Relaxed structures: Fm-3m NaCl(100) on F-43m InSb(110)

6 cells of NaCl(100) on 3 of InSb(110), with [011] along [1-1-2]; the film is strained by +1.8% and −4.0% in the plane and +0.6% along its normal. The learned potential PET-MAD placed the film on the substrate, for up to three pairs of terminations. DFT then relaxed up to 6 Å on each side of the interface, with the rest of the substrate held and the rest of the film rigid, and the same atoms of each slab alone.

The interface (42 Cl, 30 In, 42 Na and 30 Sb atoms), relaxed in r2SCAN+rVV10:
144
Lattice="4.6157 6.5275 0 -9.2313 6.5275 0 0 0 56" pbc="T T F"
Sb -4.616 5.098 7.34
Sb 0 5.098 7.34
Sb -4.616 11.625 7.34
In -2.311 3.734 8.157
In 2.305 3.734 8.157
In -2.311 10.262 8.157
In -4.609 6.472 9.841
In 0.006 6.472 9.841
In -4.609 13 9.841
Sb -6.917 8.11 9.935
Sb -2.302 8.11 9.935
Sb 2.314 8.11 9.935
In -2.308 3.264 12.209
In 2.308 3.264 12.209
Sb -4.616 4.896 12.209
Sb 0 4.896 12.209
In -2.308 9.791 12.209
Sb -4.616 11.423 12.209
In 0 0 14.517
Sb -2.308 1.632 14.517
In -4.616 6.527 14.517
In 0 6.527 14.517
Sb -6.924 8.159 14.517
Sb -2.308 8.159 14.517
In -2.308 3.264 16.825
In 2.308 3.264 16.825
Sb -4.616 4.896 16.825
Sb 0 4.896 16.825
In -2.308 9.791 16.825
Sb -4.616 11.423 16.825
In 0 0 19.133
Sb -2.308 1.632 19.133
In -4.616 6.527 19.133
In 0 6.527 19.133
Sb -6.924 8.159 19.133
Sb -2.308 8.159 19.133
In -2.308 3.264 21.441
In 2.308 3.264 21.441
Sb -4.616 4.896 21.441
Sb 0 4.896 21.441
In -2.308 9.791 21.441
Sb -4.616 11.423 21.441
In 0 0 23.748
Sb -2.308 1.632 23.748
In -4.616 6.527 23.748
In 0 6.527 23.748
Sb -6.924 8.159 23.748
Sb -2.308 8.159 23.748
Sb -4.625 4.841 26.018
Sb -0.016 4.837 26.023
Sb -4.621 11.363 26.013
In -2.327 3.19 26.118
In -6.934 9.734 26.115
In -2.317 9.721 26.118
In -0.007 0.442 27.817
In -4.623 6.974 27.823
In -0.007 6.975 27.828
Sb -2.304 1.834 28.605
Sb -6.93 8.357 28.589
Sb -2.309 8.367 28.602
Cl -0.387 1.014 31.834
Cl 1.896 4.354 31.829
Cl -6.556 5.415 31.754
Cl -1.156 6.462 31.766
Cl -3.507 3.25 31.911
Na -0.796 3.736 31.877
Na 1.526 7.061 31.93
Na -6.946 8.151 31.915
Cl -4.268 8.648 31.895
Na -1.573 9.215 31.857
Na -4.633 11.353 31.937
Na -3.861 5.947 31.963
Na -0.407 1.048 34.649
Na 1.898 4.314 34.635
Na -6.559 5.398 34.609
Na -1.171 6.486 34.625
Na -3.49 3.225 34.669
Cl -0.791 3.767 34.656
Cl -3.867 5.947 34.688
Cl 1.516 7.033 34.677
Cl -6.95 8.117 34.67
Na -4.257 8.665 34.669
Cl -1.566 9.204 34.651
Cl -4.635 11.385 34.676
Cl -0.407 1.047 37.456
Cl -3.484 3.223 37.456
Na -0.792 3.767 37.456
Cl 1.901 4.311 37.456
Cl -6.561 5.399 37.456
Na -3.869 5.943 37.456
Cl -1.177 6.487 37.456
Na 1.516 7.031 37.456
Na -6.946 8.119 37.456
Cl -4.254 8.663 37.456
Na -1.561 9.207 37.456
Na -4.638 11.382 37.456
Na -0.407 1.047 40.248
Na -3.484 3.223 40.248
Cl -0.792 3.767 40.248
Na 1.901 4.311 40.248
Na -6.561 5.399 40.248
Cl -3.869 5.943 40.248
Na -1.177 6.487 40.248
Cl 1.516 7.031 40.248
Cl -6.946 8.119 40.248
Na -4.254 8.663 40.248
Cl -1.561 9.207 40.248
Cl -4.638 11.382 40.248
Cl -0.407 1.047 43.04
Cl -3.484 3.223 43.04
Na -0.792 3.767 43.04
Cl 1.901 4.311 43.04
Cl -6.561 5.399 43.04
Na -3.869 5.943 43.04
Cl -1.177 6.487 43.04
Na 1.516 7.031 43.04
Na -6.946 8.119 43.04
Cl -4.254 8.663 43.04
Na -1.561 9.207 43.04
Na -4.638 11.382 43.04
Na -0.397 1.054 45.849
Na -3.474 3.23 45.849
Cl -0.789 3.769 45.818
Na 1.911 4.318 45.849
Na -6.551 5.406 45.849
Cl -3.866 5.945 45.818
Na -1.166 6.494 45.849
Cl 1.519 7.033 45.818
Cl -6.943 8.121 45.818
Na -4.243 8.67 45.849
Cl -1.558 9.209 45.818
Cl -4.635 11.385 45.818
Na -0.79 3.77 48.566
Na -3.867 5.946 48.566
Na 1.518 7.034 48.566
Na -6.944 8.122 48.566
Na -1.559 9.21 48.566
Na -4.636 11.386 48.566
Cl -0.405 1.049 48.676
Cl -3.483 3.224 48.676
Cl 1.902 4.312 48.676
Cl -6.56 5.4 48.676
Cl -1.175 6.488 48.676
Cl -4.252 8.664 48.676

The strained slab of Fm-3m NaCl(100) alone (42 Cl and 42 Na atoms), relaxed in r2SCAN+rVV10:
84
Lattice="4.6157 6.5275 0 -9.2313 6.5275 0 0 0 30.24" pbc="T T F"
Cl -0.408 1.045 6.697
Cl -3.483 3.221 6.701
Cl 1.899 4.31 6.696
Cl -6.562 5.396 6.698
Cl -1.177 6.487 6.696
Cl -4.255 8.66 6.704
Na -0.792 3.773 6.808
Na -3.873 5.939 6.81
Na 1.513 7.026 6.807
Na -6.951 8.117 6.807
Na -1.562 9.205 6.807
Na -4.636 11.383 6.805
Na -0.406 1.044 9.512
Na -3.482 3.22 9.508
Cl -0.79 3.764 9.547
Na 1.907 4.308 9.51
Na -6.562 5.393 9.512
Cl -3.868 5.94 9.548
Na -1.178 6.483 9.512
Cl 1.517 7.027 9.548
Cl -6.946 8.116 9.548
Na -4.251 8.66 9.503
Cl -1.559 9.203 9.548
Cl -4.637 11.379 9.546
Cl -0.405 1.041 12.324
Cl -3.482 3.217 12.324
Na -0.79 3.761 12.324
Cl 1.903 4.305 12.324
Cl -6.559 5.393 12.324
Na -3.867 5.937 12.324
Cl -1.175 6.481 12.324
Na 1.518 7.025 12.324
Na -6.944 8.113 12.324
Cl -4.252 8.657 12.324
Na -1.559 9.2 12.324
Na -4.636 11.376 12.324
Na -0.405 1.041 15.117
Na -3.482 3.217 15.117
Cl -0.79 3.761 15.117
Na 1.903 4.305 15.117
Na -6.559 5.393 15.117
Cl -3.867 5.937 15.117
Na -1.175 6.481 15.117
Cl 1.518 7.025 15.117
Cl -6.944 8.113 15.117
Na -4.252 8.657 15.117
Cl -1.559 9.2 15.117
Cl -4.636 11.376 15.117
Cl -0.405 1.041 17.909
Cl -3.482 3.217 17.909
Na -0.79 3.761 17.909
Cl 1.903 4.305 17.909
Cl -6.559 5.393 17.909
Na -3.867 5.937 17.909
Cl -1.175 6.481 17.909
Na 1.518 7.025 17.909
Na -6.944 8.113 17.909
Cl -4.252 8.657 17.909
Na -1.559 9.2 17.909
Na -4.636 11.376 17.909
Na -0.395 1.048 20.717
Na -3.472 3.224 20.717
Cl -0.787 3.763 20.687
Na 1.913 4.312 20.717
Na -6.549 5.4 20.717
Cl -3.864 5.939 20.687
Na -1.164 6.488 20.717
Cl 1.521 7.027 20.687
Cl -6.941 8.115 20.687
Na -4.241 8.664 20.717
Cl -1.556 9.203 20.687
Cl -4.633 11.379 20.687
Na -0.788 3.764 23.435
Na -3.865 5.94 23.435
Na 1.52 7.028 23.435
Na -6.942 8.116 23.435
Na -1.557 9.204 23.435
Na -4.634 11.38 23.435
Cl -0.403 1.043 23.545
Cl -3.481 3.219 23.545
Cl 1.904 4.306 23.545
Cl -6.558 5.394 23.545
Cl -1.173 6.482 23.545
Cl -4.25 8.658 23.545
